Relaxed surfaces of InY3O6 (P1)

Miller indices refer to the conventional cell with roughly a = 6.6 Å, b = 6.6 Å, c = 6.6 Å, alpha = 92.0°, beta = 92.0°, gamma = 92.0°. A slab's termination, or an adsorbate's site, needn't be the most stable one. Unless it was free, the lattice is the bulk crystal's, which may come from another functional.

A (103) slab (10 In, 60 O and 30 Y atoms), relaxed in r2SCAN with the first 28 atoms held:
100
Lattice="6.6339 0 0 0.5921 21.1779 0 0 0 24.5645" pbc="T T F"
Y 5.746 0.246 10.508
O 0.658 15.226 10.633
Y 1.222 3.757 10.68
O 2.094 17.649 10.727
Y 4.536 3.33 11.789
O 4.32 10.494 11.775
O 5.796 13.023 11.809
Y 6.671 6.855 11.899
O 1.215 20.828 12.007
Y 3.56 12.645 12.124
O 6.374 4.603 12.175
In 6.393 10.976 12.248
O 3.744 15.025 12.184
Y 2.733 0.421 12.251
O 2.31 2.659 12.258
O 2.311 6.96 12.298
O 6.311 17.404 12.315
O 3.721 19.376 12.321
In 2.539 9.309 12.4
O 4.852 1.158 12.467
Y 6.046 15.15 12.57
O 0.366 8.953 12.696
Y 1.523 18.662 12.743
O 1.802 11.376 12.789
O 4.028 4.221 13.838
O 5.504 6.749 13.871
Y 4.836 18.234 13.852
Y 6.379 0.582 13.961
O 4.193 1.846 7.684
O 5.722 4.315 7.739
Y 4.995 15.824 7.906
O 6.696 17.331 7.919
O 1.305 12.155 7.996
Y 0.854 19.312 8.015
In 6.241 2.369 8.129
Y 3.563 4.081 8.076
O 3.746 6.235 8.128
O 6.468 8.614 8.24
Y 3.313 12.875 8.233
O 2.978 15.223 8.205
O 2.952 19.689 8.231
O 0.281 0.356 8.38
In 2.559 0.733 8.425
O 3.671 10.739 8.357
O 5.401 13.849 8.364
Y 5.948 6.534 8.488
O 1.704 2.75 8.555
Y 1.476 10.061 8.642
Y 4.85 9.587 9.689
Y 6.945 13.094 9.713
O 4.636 16.802 9.818
O 6.199 19.329 9.789
O 0.897 5.862 9.933
O 6.666 10.865 10.11
Y 3.898 18.899 10.103
O 3.486 0.118 10.197
Y 2.981 6.721 10.154
O 2.596 8.896 10.209
O 2.607 13.25 10.248
In 6.714 17.202 10.174
O 6.031 2.456 10.276
O 3.396 4.37 10.25
In 2.806 15.508 10.344
O 5.118 7.34 10.403
O 0.955 14.651 14.104
Y 3.295 6.447 14.198
O 3.437 8.731 14.236
O 2.66 17.62 14.222
O 6.64 19.568 14.242
O 1.977 0.635 14.328
In 6.092 4.776 14.293
In 2.176 3.084 14.411
O 6.014 11.154 14.379
O 3.443 13.141 14.37
Y 3.089 15.312 14.37
O 5.181 16.103 14.527
O 6.606 2.67 14.663
O 1.507 5.113 14.745
Y 5.759 8.93 14.754
Y 1.215 12.407 14.846
Y 4.589 11.947 15.889
Y 6.735 15.468 15.999
O 4.29 19.174 15.98
O 5.178 0.497 16.136
O 0.641 8.142 16.099
Y 2.84 0.089 16.172
O 3.025 2.406 16.232
O 2.389 11.278 16.197
Y 5.128 2.756 16.323
Y 2.734 9.139 16.267
O 6.25 13.371 16.278
In 2.378 17.952 16.342
O 3.027 6.842 16.394
O 2.342 15.859 16.394
In 6.389 19.591 16.387
O 5.959 4.697 16.537
O 4.754 9.835 16.477
Y 1.036 6.185 16.637
O 6.906 17.638 16.705
O 1.789 20.011 16.853

A (111) slab (12 In, 72 O and 36 Y atoms), relaxed in r2SCAN with the first 42 atoms held:
120
Lattice="9.5694 0 0 -0.019 16.5793 0 0 0 26.2589" pbc="T T F"
In 4.751 2.788 11.303
In 9.526 11.077 11.303
O 8.768 1.797 11.99
O 6.73 8.054 12.026
O 3.973 10.087 11.99
O 1.936 16.343 12.026
O 3.591 6.602 12.059
O 8.366 14.892 12.059
O 5.378 1.205 12.645
O 0.584 9.495 12.645
O 3.126 3.035 12.691
Y 0.879 3.338 12.701
O 5.735 4.104 12.704
Y 7.175 5.855 12.678
Y 1.439 7.374 12.69
O 7.902 11.325 12.691
Y 5.654 11.628 12.701
O 0.94 12.394 12.704
Y 2.381 14.145 12.678
Y 6.214 15.664 12.69
Y 4.75 8.268 13.094
Y 9.526 16.557 13.094
Y 3.311 0.872 13.53
Y 7.103 2.432 13.503
In 3.864 4.955 13.548
O 8.926 7.054 13.535
Y 8.086 9.161 13.53
Y 2.309 10.721 13.503
In 8.639 13.245 13.548
O 4.132 15.344 13.535
O 8.514 4.213 13.559
O 1.663 5.298 13.632
O 3.72 12.503 13.559
O 6.439 13.588 13.632
O 7.575 0.236 14.157
O 1.16 1.575 14.165
O 5.547 6.483 14.193
O 2.781 8.526 14.157
O 5.936 9.864 14.165
O 0.753 14.772 14.193
In 9.519 5.547 14.956
In 4.725 13.836 14.956
In 0.028 0.109 7.761
O 1.509 1.286 8.292
O 8.274 3.824 8.44
O 6.823 13.549 8.415
O 1.993 5.187 8.471
O 8.78 7.408 8.508
O 4.093 15.711 8.483
O 3.584 12.104 8.592
O 0.628 14.998 8.72
O 7.95 0.403 8.86
O 5.449 6.623 9.011
O 2.927 8.507 9.043
Y 2.402 3.206 9.075
Y 6.304 4.681 9.14
Y 5.625 0.496 9.169
O 5.763 9.783 9.224
Y 7.105 11.463 9.214
Y 1.623 12.822 9.159
Y 9.535 5.531 9.261
Y 0.776 8.722 9.274
Y 4.822 13.769 9.303
O 4.203 4.235 9.835
Y 3.375 6.468 9.753
Y 6.976 8.013 9.773
In 3.804 10.261 9.773
Y 2.434 16.238 9.792
O 8.482 9.823 9.917
O 9.045 12.627 9.874
Y 8.095 14.593 9.85
O 3.744 1.442 9.962
In 8.497 2.408 9.968
O 6.393 2.472 9.987
O 1.618 10.797 9.98
O 0.766 3.495 10.471
O 2.76 14.09 10.49
O 6.044 15.482 10.503
O 7.618 5.624 10.552
O 1.116 6.999 10.566
O 5.815 12.343 10.68
O 3.979 4.426 15.575
O 8.395 9.527 15.621
O 8.78 12.936 15.645
O 3.515 1.124 15.691
O 6.797 2.457 15.725
O 1.924 10.869 15.658
O 0.512 3.9 16.246
O 7.939 5.775 16.331
O 0.964 6.801 16.313
O 5.307 12.303 16.297
O 5.827 15.129 16.268
Y 7.145 0.327 16.368
Y 1.477 1.941 16.384
Y 2.492 8.585 16.448
Y 0.904 14.303 16.384
O 3.15 14.255 16.363
Y 5.66 6.223 16.464
Y 6.16 10.052 16.471
Y 4.737 2.783 16.942
Y 2.395 5.15 16.911
In 8.728 7.844 16.942
Y 9.535 10.983 16.921
Y 7.133 13.328 16.982
In 3.965 16.1 16.988
Y 7.955 3.725 17.083
O 3.671 6.844 17.108
Y 3.225 11.873 17.05
O 6.678 8.037 17.235
O 4.072 9.939 17.227
O 8.504 15.206 17.474
O 1.752 16.365 17.537
O 8.88 1.592 17.554
O 5.435 0.791 17.746
O 2.727 3.11 17.718
O 6.021 4.339 17.726
O 0.671 9.094 17.727
O 7.51 11.398 17.704
O 1.254 12.651 17.709
In 0.011 16.558 18.541

A (310) slab (10 In, 60 O and 30 Y atoms), relaxed in r2SCAN with the first 29 atoms held:
100
Lattice="6.6281 0 0 0.5576 21.2386 0 0 0 24.6051" pbc="T T F"
O 5.113 7.413 10.525
In 5.75 0.189 10.614
Y 1.199 3.729 10.719
O 0.526 15.225 10.755
O 2.025 17.71 10.78
Y 4.516 3.276 11.831
O 4.27 10.564 11.767
Y 6.625 6.821 12.005
O 5.786 13.029 11.96
O 1.166 20.864 12.038
O 2.323 2.584 12.241
Y 3.535 12.67 12.186
Y 2.734 0.364 12.3
O 6.37 4.559 12.254
In 6.31 10.948 12.344
O 3.829 15.022 12.252
O 2.275 6.97 12.352
Y 2.509 9.306 12.449
O 6.266 17.321 12.418
O 3.665 19.381 12.382
O 4.829 1.113 12.584
In 6.024 15.127 12.673
O 0.243 8.925 12.814
O 1.742 11.41 12.838
Y 1.473 18.668 12.778
O 3.986 4.264 13.826
Y 4.79 18.214 13.889
O 5.502 6.729 14.019
Y 6.342 0.521 14.064
O 4.248 1.981 7.645
Y 5.034 15.78 7.944
O 5.772 4.403 8.023
Y 3.578 4.149 8.135
O 1.267 12.128 8.093
O 3.028 15.166 8.15
O 6.688 17.35 8.065
In 6.235 2.372 8.237
O 3.81 6.29 8.189
Y 0.827 19.341 8.203
O 6.483 8.497 8.315
Y 3.274 12.854 8.273
O 2.92 19.686 8.302
O 0.233 0.32 8.423
Y 2.627 0.734 8.4
O 3.648 10.715 8.363
O 5.384 13.82 8.511
O 1.705 2.774 8.613
In 5.934 6.509 8.665
Y 1.469 10.01 8.668
Y 4.833 9.561 9.709
O 4.557 16.864 9.8
Y 6.912 13.042 9.851
O 0.891 5.869 10.009
O 6.146 19.388 9.977
O 3.569 0.127 10.218
Y 2.975 6.713 10.209
O 2.61 8.866 10.2
O 6.67 10.804 10.196
Y 3.861 18.945 10.154
O 3.383 4.369 10.309
O 2.577 13.287 10.299
In 6.605 17.195 10.296
O 6.032 2.299 10.38
Y 2.769 15.538 10.371
O 0.919 14.661 14.085
Y 3.264 6.439 14.278
O 3.516 8.692 14.308
O 2.616 17.618 14.319
O 6.609 19.548 14.287
O 1.982 0.635 14.392
In 6.01 4.699 14.372
O 3.395 13.103 14.435
Y 3.069 15.264 14.404
Y 2.195 3.039 14.491
O 5.977 11.081 14.455
O 5.121 16.116 14.636
O 6.547 2.62 14.709
O 1.44 5.126 14.809
In 5.743 8.915 14.813
Y 1.19 12.368 14.897
Y 4.56 11.895 15.944
O 0.647 8.178 16.015
Y 6.708 15.431 16.036
O 4.33 19.223 16.04
Y 2.87 0.043 16.245
O 5.237 0.464 16.196
O 2.384 11.225 16.243
O 3.163 2.316 16.345
Y 2.756 9.087 16.342
O 6.218 13.337 16.302
In 5.198 2.614 16.403
O 2.282 15.716 16.416
In 6.41 19.582 16.442
O 2.911 6.796 16.505
O 4.775 9.778 16.549
Y 2.449 17.861 16.496
O 5.909 4.517 16.637
Y 0.907 6.204 16.626
O 6.916 17.608 16.788
O 1.771 20.071 16.925

A (031) slab (10 In, 60 O and 30 Y atoms), relaxed in r2SCAN with the first 29 atoms held:
100
Lattice="6.61 0 0 0.5913 21.2209 0 0 0 24.7072" pbc="T T F"
Y 5.718 0.199 10.584
In 1.222 3.733 10.746
O 0.547 15.24 10.687
O 2.046 17.741 10.86
Y 4.536 3.314 11.842
O 4.275 10.559 11.782
O 5.744 13.024 11.848
Y 6.619 6.814 11.971
O 1.186 20.748 12.073
O 2.287 2.596 12.204
Y 3.507 12.682 12.19
Y 2.698 0.37 12.306
O 6.434 4.551 12.276
O 2.268 6.994 12.348
In 6.328 11.01 12.347
O 3.744 15.005 12.261
Y 2.482 9.321 12.433
O 6.322 17.423 12.407
O 3.727 19.393 12.395
O 4.812 1.131 12.542
Y 6.015 15.129 12.65
O 0.252 8.949 12.753
In 1.519 18.663 12.811
O 1.751 11.45 12.925
O 3.98 4.268 13.848
O 5.45 6.733 13.914
Y 4.833 18.244 13.908
Y 6.324 0.523 14.037
O 0.891 14.457 14.139
O 4.214 1.905 7.729
O 5.704 4.364 7.802
Y 5.06 15.75 7.964
O 6.726 17.304 8.019
Y 3.537 4.115 8.137
O 1.272 12.043 8.062
O 3.046 15.132 8.14
Y 0.788 19.33 8.058
In 6.219 2.423 8.235
O 3.749 6.251 8.179
Y 3.281 12.821 8.255
O 2.871 19.642 8.28
O 0.206 0.337 8.436
Y 2.555 0.717 8.424
O 6.615 8.612 8.371
O 3.652 10.67 8.404
O 5.39 13.765 8.448
Y 5.958 6.524 8.544
O 1.689 2.789 8.665
In 1.525 10.052 8.774
Y 4.887 9.574 9.744
Y 6.906 13.027 9.808
O 4.575 16.836 9.821
O 6.114 19.348 9.831
O 0.876 5.754 9.994
O 3.465 0.083 10.238
Y 2.947 6.696 10.187
O 2.602 8.852 10.199
O 6.691 10.825 10.242
Y 3.83 18.927 10.15
O 3.393 4.368 10.319
O 2.573 13.274 10.273
In 6.638 17.261 10.279
O 6.072 2.437 10.381
Y 2.758 15.529 10.354
O 5.095 7.327 10.454
Y 3.226 6.457 14.256
O 2.597 17.602 14.269
O 6.689 19.542 14.31
O 1.958 0.691 14.387
In 6.009 4.753 14.369
O 3.402 8.691 14.358
O 3.481 13.135 14.43
Y 3.046 15.246 14.408
Y 2.174 3.064 14.468
O 5.982 11.166 14.467
O 5.133 16.105 14.616
O 1.442 5.121 14.733
O 6.471 2.631 14.786
Y 5.692 8.92 14.833
In 1.15 12.379 14.912
Y 4.542 11.945 15.97
O 4.332 19.227 15.987
Y 6.704 15.395 16.076
Y 2.866 0.073 16.222
O 5.229 0.454 16.223
O 0.561 8.15 16.185
O 2.298 11.26 16.185
O 3.173 2.356 16.33
Y 2.658 9.126 16.385
O 6.214 13.339 16.406
O 2.28 15.748 16.41
O 2.92 6.78 16.5
Y 2.436 17.889 16.452
In 6.421 19.597 16.456
Y 5.248 2.679 16.565
In 0.961 6.18 16.566
O 4.664 9.847 16.566
O 6.069 4.728 16.673
O 6.895 17.619 16.796
O 1.812 20.099 16.952

A (001) slab (4 In, 24 O and 12 Y atoms), relaxed in r2SCAN with the first 15 atoms held:
40
Lattice="6.61 0 0 -0.293 6.6274 0 0 0 27.9222" pbc="T T F"
Y 2.697 2.854 11.571
Y 6.322 4.527 12.041
O 1.971 4.943 12.006
O 0.593 2.338 12.276
O 5.153 6.316 12.805
Y 2.916 6.514 13.245
O 3.133 2.159 13.657
O 6.138 4.011 14.265
In 0.926 2.29 14.488
O 1.453 0.138 14.658
In 5.737 6.068 14.864
O 3.684 5.38 15.086
Y 4.24 3.167 15.268
O 5.728 1.473 15.504
O 1.991 3.251 16.068
O 6.333 4.123 7.701
O 1.544 0.552 7.995
In 0.878 2.495 8.212
In 5.983 6.167 8.302
O 4.043 5.514 8.56
Y 4.426 3.394 8.737
O 5.688 1.564 8.825
O 2.275 3.471 9.37
Y 2.23 5.931 9.782
O 0.009 6.039 10.323
O 4.825 3.346 10.861
O 3.435 0.805 11.019
Y 5.713 1.138 11.193
Y 1.921 5.527 16.54
O 6.303 5.713 16.884
O 4.488 3.113 17.474
O 3.204 0.462 17.68
Y 5.474 0.936 17.785
Y 2.415 2.554 18.374
Y 6.049 4.26 18.542
O 0.281 2.208 18.664
O 1.691 4.724 18.688
O 4.941 5.907 19.404
Y 2.91 6.279 19.778
O 3.137 1.663 20.15

A (10-1) slab (6 In, 36 O and 18 Y atoms), relaxed in r2SCAN with the first 28 atoms held:
60
Lattice="6.6339 0 0 -0.5755 9.1321 0 0 0 30.2804" pbc="T T F"
O 4.304 4.331 12.066
O 1.19 0.084 12.197
Y 5.737 7.606 12.302
O 0.016 2.665 12.433
O 3.435 7.31 12.58
In 2.522 5.403 12.868
O 0.349 5.824 13.064
O 3.696 0.989 13.374
Y 4.811 2.862 13.749
Y 1.498 1.677 13.838
O 2.585 3.573 14.154
O 5.488 7.83 14.55
Y 3.252 8.277 14.757
O 2.294 6.318 15.035
O 6.286 1.83 15.158
Y 0.021 6.002 15.3
O 5.127 4.406 15.421
O 2.069 0.29 15.617
Y 3.008 4.527 16.179
In -0.549 9.104 16.211
O 4.012 8.884 16.849
O 0.898 4.637 16.98
Y 6.021 3.027 17.085
O -0.276 7.218 17.217
O 3.719 2.731 17.364
In 2.806 0.824 17.652
O 0.633 1.244 17.847
O 3.404 5.542 18.157
O -0.299 7.107 7.821
O 3.306 5.395 8.623
Y 1.275 6.274 9.033
Y 4.573 7.179 8.977
O 2.452 7.928 9.487
O 5.715 3.167 9.843
Y 3.551 3.703 9.986
O 2.453 1.837 10.272
O 5.993 6.365 10.442
Y 0.286 1.486 10.532
O 4.896 8.956 10.594
O 1.783 4.846 10.894
Y 3.309 0.01 11.225
In -0.256 4.519 11.378
Y 4.498 7.429 18.488
Y 1.181 6.211 18.56
O 2.284 8.101 19.031
O 5.77 3.191 19.525
Y 3.512 3.672 19.506
O 2.598 1.713 19.801
O 5.978 6.432 19.937
Y 0.346 1.378 19.995
O 4.807 9.01 20.191
O 1.65 4.722 20.288
Y 2.655 9.059 20.949
In 6.251 4.624 21.074
O 1.153 0.066 21.634
O 4.195 4.426 21.581
Y 5.787 7.615 21.779
In 2.548 5.633 22.067
O 3.572 7.435 22.179
O 0.518 5.93 22.537

A (100) slab (8 In, 48 O and 24 Y atoms), relaxed in r2SCAN with the first 28 atoms held:
80
Lattice="6.6339 0 0 -0.5672 13.244 0 0 0 28.4929" pbc="T T F"
O -0.016 2.35 12.401
O -0.299 8.972 12.401
Y 5.136 4.048 12.659
Y 4.853 10.67 12.659
O 4.565 6.293 12.887
O 4.281 12.915 12.887
In 0.257 0.319 13.068
In -0.026 6.941 13.068
O 2.33 0.932 13.35
O 2.047 7.554 13.35
Y 1.823 3.164 13.453
Y 1.539 9.786 13.453
O 0.347 4.896 13.682
O 0.064 11.518 13.682
O 4.049 2.965 14.246
O 3.765 9.587 14.246
In 4.112 0.771 14.679
In 3.828 7.393 14.679
O 6.285 0.621 15.118
O 6.001 7.243 15.118
O 1.507 3.304 15.724
O 1.223 9.926 15.724
Y 0.613 5.46 15.879
O 2.915 5.866 15.858
Y 0.329 12.082 15.879
O 2.631 12.488 15.858
Y 3.626 3.768 16.336
Y 3.342 10.39 16.336
O 3.65 9.067 7.768
In 4.11 0.287 8.327
In 3.763 7.186 8.36
O 6.125 0.211 8.476
O 5.755 6.735 8.566
O 2.662 5.615 9.143
O 1.236 3.106 9.23
O 2.328 12.188 9.23
O 0.878 9.745 9.32
Y 0.35 5.215 9.368
Y 0.042 11.769 9.378
Y 3.015 10.032 9.593
Y 3.276 3.54 9.78
O 4.069 1.448 10.125
Y 6.425 1.851 10.179
Y 6.07 8.467 10.191
O 5.422 3.96 10.326
O 3.807 8.052 10.42
O 5.102 10.661 10.374
O 0.887 0.005 10.994
O 0.605 6.608 11.008
Y 2.54 13.051 11.525
Y 2.824 6.512 11.552
O 2.936 4.193 11.785
O 2.634 10.853 11.831
O 4.316 1.695 16.78
O 4.051 8.341 16.782
Y -0.316 8.681 16.807
Y -0.041 2.121 16.855
O 5.744 4.241 16.933
O 5.451 10.884 16.948
O 1.158 0.267 17.549
O 0.932 6.982 17.509
Y 3.402 0.249 18.137
Y 3.177 6.802 18.13
O 3.162 4.488 18.385
O 2.954 11.005 18.539
O -0.16 9.249 19.044
O 0.125 2.581 19.071
Y 5.152 11.056 19.103
O 5.043 6.561 19.178
O 4.703 13.148 19.201
Y 5.363 4.338 19.407
In 0.554 0.556 19.625
In 0.347 7.075 19.584
O 2.473 1.32 19.834
O 2.215 8.013 19.864
Y 1.612 10.089 19.926
Y 2.134 3.546 20.056
O 0.651 5.143 20.268
O 0.281 11.757 20.262
O 4.037 3.749 20.957
